Relaxed structures: amorphous Ge25Sb24S51

A learned potential made each cell by melting and quenching, and set its density. DFT then relaxed only the atoms.

A cell of the glass (Ge20S41Sb20), relaxed in r2SCAN-D3:
81
Lattice="13.0494 0 0 0 13.0494 0 0 0 13.0494" pbc="T T T"
Sb 3.185 9.02 0.384
S 1.064 6.453 0.623
Ge 7.127 7.285 0.607
S 0.113 0.928 0.944
S 9.581 2.147 0.877
Ge 1.054 4.084 0.885
S 10.319 11.565 0.873
Sb 12.755 11.45 1.079
Ge 12.405 7.777 1.321
S 5.947 1.918 1.435
Ge 4.894 7.413 1.628
S 4.302 5.279 1.799
Ge 11.523 1.901 2.049
Sb 10.562 5.85 2.039
S 8.651 8.104 1.992
Ge 7.983 1.567 2.332
S 2.655 10.457 2.366
S 12.333 3.948 2.657
Ge 9.989 12.02 3.023
S 7.823 12.514 3.094
Sb 4.05 12.255 3.454
S 0.082 8.064 3.699
S 5.304 7.942 3.756
Ge 7.449 9.212 3.787
S 11.202 0.652 3.87
S 1.917 0.367 3.955
S 8.26 2.541 4.292
Sb 7.968 5.076 4.274
Ge 12.819 10.38 4.281
S 10.385 10.356 4.408
Sb 10.853 7.256 4.657
Ge 3.235 8.992 4.656
Sb 5.414 2.605 5.004
S 3.088 3.554 5.437
S 8.074 7.698 5.549
S 4.269 10.907 5.458
Ge 2.105 1.624 5.796
Sb 10.361 4.686 5.849
S 6.126 4.777 5.876
Sb 1.001 5.882 6.158
S 13.018 2.075 6.27
S 12.973 9.966 6.801
S 3.263 0.468 7.341
Sb 6.9 9.064 7.287
Ge 12.48 7.785 7.365
S 3.464 8.515 7.361
S 6.692 12.44 7.555
Sb 9.118 12.986 7.65
Ge 0.297 3.807 7.679
Sb 5.792 1.683 7.762
S 8.433 2.334 8.022
Sb 2.869 6.28 8.293
S 9.019 9.73 8.293
Sb 1.921 10.288 8.316
Sb 9.393 5.348 8.488
S 6.504 7.042 8.69
Ge 10.361 7.938 8.664
S 0.211 12.886 8.721
S 11.5 4.013 9.105
S 1.818 3.297 9.193
Ge 2.199 0.936 9.448
Sb 0.769 7.847 9.736
S 4.878 10.059 10.144
Ge 8.774 2.25 10.511
Ge 5.828 8.066 10.548
Sb 9.475 12.591 10.47
Sb 12.212 0.349 10.862
S 6.395 1.823 10.875
Ge 12.609 5.315 10.921
Sb 11.235 8.583 11.186
S 4.292 6.79 11.549
S 10.633 6.303 11.727
S 0.187 11.262 11.763
S 7.527 8.586 11.875
S 12.614 3.509 12.229
Ge 4.927 10.805 12.332
S 3.869 12.802 12.457
Ge 5.961 0.565 12.62
Sb 5.143 4.563 12.66
S 6.972 11.63 12.797
S 7.481 5.17 12.988

A cell of the glass (Ge20S40Sb18), relaxed in r2SCAN-D3:
78
Lattice="12.8737 0 0 0 12.8737 0 0 0 12.8737" pbc="T T T"
Sb 2.307 5.844 0.008
S 12.866 9.51 0.344
S 12.863 0.043 0.914
S 7.48 2.173 0.914
Sb 2.387 8.652 0.873
S 9.547 11.719 1.057
Sb 9.918 1.249 1.187
Sb 5.835 10.844 1.286
S 3.596 11.875 1.411
S 6.102 5.422 1.639
S 2.906 4.642 2.144
Ge 11.717 11.2 2.059
Ge 7.43 3.782 2.428
S 12.694 6.372 2.482
S 5.201 8.773 2.462
Sb 7.342 7.382 2.584
S 9.315 4.938 2.742
S 12.595 2.733 2.783
Sb 5.155 1.262 3.145
Ge 0.899 4.567 3.154
S 6.699 12.155 3.235
Ge 1.409 7.812 3.265
S 9.931 0.842 3.624
S 6.646 2.888 4.326
Ge 11.14 2.5 4.49
Sb 3.161 6.338 4.759
S 6.477 6.879 4.815
S 0.245 8.916 4.804
Ge 0.066 11.257 4.824
S 9.322 9.275 4.879
Ge 9.801 4.551 4.956
Ge 3.193 11.097 4.986
S 4.207 0.52 5.331
S 1.549 4.557 5.276
S 11.321 6.06 5.56
Ge 6.189 11.97 5.786
S 4.954 10.112 6.109
Ge 10.823 10.485 6.127
S 12.404 1.68 6.158
Ge 9.702 7.493 6.262
Sb 7.78 5.626 6.425
S 2.514 7.693 6.834
S 1.584 11.491 6.794
S 9.507 12.277 6.827
Ge 10.871 0.975 7.59
Ge 4.708 3.934 7.832
S 9.31 2.577 7.887
Ge 1.02 9.545 7.92
S 2.883 2.48 8.051
Sb 10.802 8.809 8.241
Sb 4.464 7.608 8.33
Sb 7.505 0.862 8.543
S 4.49 12.348 8.733
Sb 0.011 5.813 8.818
Sb 7.991 9.513 8.789
S 10.373 5.671 9.323
S 11.985 0.555 9.472
S 3.744 5.473 9.469
Ge 3.974 1.435 9.613
S 5.923 2.677 9.617
S 0.094 3.513 9.656
Ge 11.82 11.172 9.977
S 7.524 5.427 10.062
Sb 2.763 9.02 10.109
Sb 10.675 3.349 10.5
Ge 7.727 7.527 10.584
Sb 4.881 10.811 10.597
S 8.237 0.313 10.788
S 0.064 7.244 10.886
Sb 9.179 10.884 11.046
Ge 10.935 6.444 11.452
S 3.09 1.404 11.644
Sb 5.115 5.402 11.742
S 5.802 7.784 11.788
Ge 0.445 11.482 12.093
Ge 2.977 12.042 12.074
S 9.421 7.874 12.177
S 11.046 4.624 12.651

A cell of the glass (Ge20S42Sb20), relaxed in r2SCAN-D3:
82
Lattice="13.102 0 0 0 13.102 0 0 0 13.102" pbc="T T T"
S 8.505 12.586 0.046
Ge 5.82 8.771 0.584
Sb 4.309 4.528 0.785
Ge 4.918 11.985 0.802
S 0.948 12.064 0.821
Ge 6.748 0.557 0.973
S 11.278 1.132 1.103
S 6.623 5.428 1.144
Sb 10.567 6.686 1.168
Sb 9.634 2.972 1.253
S 12.794 5.629 1.333
Ge 1.295 7.184 1.498
S 7.93 9.171 1.704
S 3.291 6.404 2.136
Sb 11.414 9.194 2.213
Ge 1.448 0.271 2.591
S 3.584 0.985 2.564
Sb 12.829 2.346 2.637
S 4.734 10.542 2.603
S 0.621 8.774 2.872
Sb 8.079 1.377 3.177
Sb 9.492 5.401 3.546
S 6.076 2.903 3.599
Sb 7.01 10.323 3.59
S 1.197 11.964 4.275
S 11.737 5.202 4.503
Ge 4.557 1.345 4.709
S 11.724 1.589 4.688
Sb 11.925 12.237 4.716
S 1.687 3.814 4.831
Sb 1.83 6.217 5.043
S 6.559 7.997 5.076
S 6.2 12.947 5.198
Ge 6.977 4.051 5.572
S 8.763 2.592 5.744
Sb 8.573 6.678 5.916
S 4.085 5.617 5.956
S 12.615 8.843 6.491
S 9.434 10.636 6.566
Ge 10.405 8.552 6.666
Ge 5.043 7.42 6.765
Sb 0.467 2.828 6.888
Sb 11.462 4.87 6.937
Ge 7.46 0.98 6.984
S 1.637 12.481 7.182
Ge 3.892 2.157 7.284
S 3.669 9.096 7.284
S 6.08 2.925 7.46
Sb 0.452 6.753 7.549
Sb 12.369 12.046 7.637
S 11.624 1.266 8.314
S 6.244 6.636 8.475
S 4.608 0.411 8.64
Ge 8.894 10.114 8.688
S 6.676 10.255 8.705
S 9.88 8.167 8.88
Sb 2.07 3.944 9.099
Ge 2.555 12.862 9.149
Sb 3.309 8.534 9.713
Ge 5.961 8.446 9.798
S 9.751 11.392 10.236
Ge 1.53 1.628 10.341
S 8.919 1.657 10.252
S 0.395 10.361 10.296
Ge 2.583 10.954 10.666
Sb 12.01 1.244 10.821
Sb 7.713 12.649 10.834
S 12.233 6.891 10.884
S 8.2 4.758 10.989
S 11.593 3.655 11.164
Sb 0.586 4.94 11.422
S 4.503 5.439 11.566
S 7.277 7.946 11.592
Ge 13.057 8.769 11.807
Ge 8.214 2.76 12.042
Ge 6.638 5.818 12.052
S 2.792 1.515 12.227
S 5.655 10.613 12.274
S 6.109 2.038 12.445
S 1.92 8.227 12.713
Ge 2.773 12.39 12.745
S 11.542 9.92 12.957

A cell of the glass (Ge21S42Sb20), relaxed in r2SCAN-D3:
83
Lattice="13.1504 0 0 0 13.1504 0 0 0 13.1504" pbc="T T T"
Sb 12.232 0.153 0.026
S 13.094 8.54 0.066
Ge 9.372 9.053 0.215
S 3.22 1.988 0.421
S 7.271 9.742 0.817
S 1.479 12.04 0.808
Sb 2.214 6.502 1.086
S 3.391 9.008 1.078
S 0.417 4.262 1.309
Sb 6.719 6.373 1.378
Sb 7.713 3.661 1.84
S 4.063 5.477 2.349
S 11.135 11.295 2.413
Ge 3.348 3.273 2.644
Sb 10.786 8.852 2.561
S 10.326 1.383 2.817
Ge 7.246 10.201 3.013
S 7.198 12.435 3.118
S 0.958 7.125 3.224
Sb 3.555 10.524 3.18
Sb 0.49 2.962 3.455
Sb 9.379 5.202 3.594
S 5.223 2.619 3.85
Ge 11.029 3.198 3.923
S 5.449 9.169 3.917
S 8.821 9.007 4.048
Sb 1.085 9.437 4.128
Sb 8.88 0.344 4.598
Ge 10.931 11.718 4.636
Ge 0.839 5.34 4.691
S 12.72 12.987 5.263
S 6.258 5.667 5.479
Ge 4.753 3.964 5.558
S 12.183 6.197 5.617
S 4.383 12.207 5.975
Sb 8.473 4.119 6.144
S 10.91 2.869 6.247
Ge 2.696 5.163 6.249
Sb 11.172 9.502 6.202
Ge 3.08 1.101 6.41
S 3.235 7.283 6.727
S 7.325 10.475 6.841
Sb 6.61 12.857 6.939
S 5.132 2.498 7.234
Ge 11.457 4.943 7.438
S 9.356 5.995 7.424
Sb 5.572 7.105 7.427
S 9.858 12.785 7.675
Sb 12.422 12.884 7.725
S 12.779 10.462 7.814
Ge 9.332 10.585 7.794
Ge 3.104 11.16 7.824
S 2.041 3.885 7.935
S 2.388 0.194 8.417
Ge 3.997 3.354 9.244
S 5.302 5.45 9.186
S 8.968 3.027 9.329
S 5.123 10.929 9.266
Ge 5.615 0.101 9.52
S 9.493 9.608 9.818
Sb 0.093 5.347 9.965
Ge 9.851 1.033 10.113
S 7.751 12.846 10.49
Sb 12.535 8.187 10.721
Sb 7.287 6.41 10.881
S 2.313 10.115 11.043
Ge 8.092 3.877 11.195
S 11.299 6.187 11.238
S 12.048 11.683 11.381
S 0.103 1.861 11.588
S 2.147 4.861 11.607
Sb 4.756 10.045 11.582
Ge 9.707 11.1 11.62
S 6.36 2.657 11.867
Ge 2.852 13.084 12.122
S 5.418 6.189 12.452
S 9.789 1.366 12.624
Ge 7.338 0.646 12.7
Ge 1.471 3.122 12.774
S 4.851 12.107 12.862
Sb 9.9 3.839 13.138
S 8.821 6.75 13.096
Ge 1.621 9.979 13.147

A cell of the glass (Ge20S42Sb20), relaxed in r2SCAN-D3:
82
Lattice="13.102 0 0 0 13.102 0 0 0 13.102" pbc="T T T"
S 6.243 4.668 0.051
Sb 7.726 8.897 0.272
Sb 8.608 11.613 0.319
S 3.356 2.185 0.449
Sb 10.099 2.413 0.41
Sb 6.075 12.948 0.579
Sb 4.885 8.451 0.763
Sb 3.168 10.79 0.948
Sb 0.08 1.065 1.349
S 3.01 5.305 1.573
S 12.585 7.197 1.659
Sb 10.004 4.825 2
Ge 12.449 9.419 2.124
S 10.939 0.894 2.227
Ge 2.764 3.205 2.374
S 8.49 8.44 2.574
Sb 7.243 5.344 2.915
S 0.756 2.766 3.114
Sb 6.491 2.548 3.446
Ge 10.322 9.454 3.399
S 1.149 9.757 3.358
S 9.487 11.545 3.929
S 4.084 2.627 4.047
Sb 0.637 12.062 4.129
S 5.376 8.117 4.43
Ge 4.613 5.941 4.642
Sb 10.5 2.986 4.791
S 2.185 6.586 5.089
S 6.412 12.269 5.124
S 7.829 5.859 5.223
S 10.239 8.271 5.261
S 3.425 10.733 5.563
Sb 7.657 10.239 5.669
S 6.935 2.394 5.86
Ge 10.516 12.061 5.901
S 12.501 11.066 6.126
S 11.251 1.079 6.169
Ge 8.501 3.998 6.232
Sb 12.166 4.832 6.161
Ge 12.349 8.415 6.226
Ge 4.407 8.801 6.306
Sb 1.227 2.994 6.701
Ge 4.942 11.857 6.832
S 3.568 0.766 6.907
Ge 2.544 5.226 6.874
Ge 2.024 8.378 6.856
S 4.736 5.435 7.037
S 9.16 11.258 7.439
S 6.205 9.217 7.695
Sb 5.1 2.231 8.381
S 6.948 0.556 8.496
S 11.623 8.31 8.492
Sb 8.823 5.381 8.55
S 1.84 6.588 8.627
Sb 11.442 4.201 8.845
Ge 2.475 13.031 8.796
S 0.354 0.434 8.869
S 2.742 10.885 9.24
Ge 12.694 6.528 9.279
Ge 0.999 2.651 9.541
Sb 5.214 10.791 9.664
S 7.536 3.805 9.947
Ge 10.988 12.102 10.141
S 10.106 1.222 10.18
S 3.383 1.469 10.151
Ge 8.028 0.526 10.442
S 6.565 7.228 10.433
S 3.885 4.714 10.843
S 8.476 11.443 10.936
Ge 6.107 5.172 10.981
Sb 4.384 8.28 11.017
S 0.268 6.504 11.435
S 11.011 9.088 12.003
S 6.815 1.504 12.057
S 4.399 11.982 12.184
S 12.064 12.358 12.289
S 1.623 9.624 12.525
S 9.85 5.779 12.748
Ge 11.658 7.076 12.744
S 12.414 2.84 12.852
Ge 4.053 4.242 13.027
Ge 12.612 10.342 12.961

A cell of the glass (Ge20S40Sb18), relaxed in r2SCAN-D3:
78
Lattice="12.8737 0 0 0 12.8737 0 0 0 12.8737" pbc="T T T"
Sb 11.992 3.741 0.161
Sb 10.449 7.924 0.503
Ge 5.357 9.823 0.489
S 12.694 6.814 0.617
Sb 9.167 4.095 0.85
S 3.931 1.005 1.039
S 6.609 6.563 1.036
S 7.246 12.242 1.41
Sb 1.468 0.184 1.491
Ge 5.013 12.045 1.52
Sb 7.598 9.863 1.901
S 2.041 10.671 1.944
S 9.02 2.078 2.235
S 12.694 2.867 2.343
S 11.596 12.324 2.367
S 3.976 4.709 2.666
Ge 11.018 1.526 3.001
Ge 5.52 6.301 2.99
Ge 9.595 7.714 3.488
S 4.569 8.153 3.642
S 11.667 9.09 3.642
S 1.875 0.547 3.949
Ge 2.703 11.357 3.937
S 4.943 11.697 3.863
S 10.977 5.896 4.04
Sb 5.46 3.277 4.08
S 6.883 5.267 4.428
Ge 6.254 9.666 4.388
Ge 11.638 11.36 4.619
S 9.288 11.486 4.666
S 1.621 6.651 4.775
Ge 12.382 7.382 4.957
S 11.024 1.798 5.202
Sb 1.094 4.257 5.224
S 2.131 9.899 5.476
Ge 9.376 0.408 5.927
Ge 3.61 3.692 6.038
S 8.777 8.009 6.013
S 7.36 1.322 6.109
Sb 1.188 0.999 6.932
Ge 10.03 6.171 6.87
S 3.549 1.728 7.1
S 11.906 7.723 7.072
Sb 6.591 8.018 7.366
S 4.101 5.421 7.507
S 0.569 4.583 7.594
Sb 1.801 11.108 7.591
S 10.251 12.647 7.878
S 4.211 11.419 8.002
Sb 1.912 6.559 8.108
Sb 7.69 10.587 8.056
S 7.168 4.353 8.24
Ge 7.062 1.943 8.308
S 10.752 3.09 8.704
Ge 8.248 6.423 8.763
Ge 9.359 1.414 9.142
Sb 10.178 9.566 9.115
S 0.741 0.553 9.325
Ge 5.209 4.386 9.533
Sb 4.289 0.072 9.973
Sb 12.754 2.711 10.047
S 11.378 5.935 10.275
Ge 6.817 11.929 10.336
S 5.73 6.521 10.415
Ge 3.815 9.408 10.47
S 1.997 5.96 10.574
Ge 9.59 7.356 10.674
S 0.32 9.151 10.751
S 6.186 9.86 11.224
S 9.874 10.876 11.223
Ge 0.143 6.998 11.286
S 3.042 11.387 11.399
Sb 8.959 0.669 11.661
S 8.135 3.145 11.76
S 11.727 1.486 11.965
Sb 4.609 6.106 12.517
Sb 11.907 10.326 12.518
S 3.62 8.408 12.821
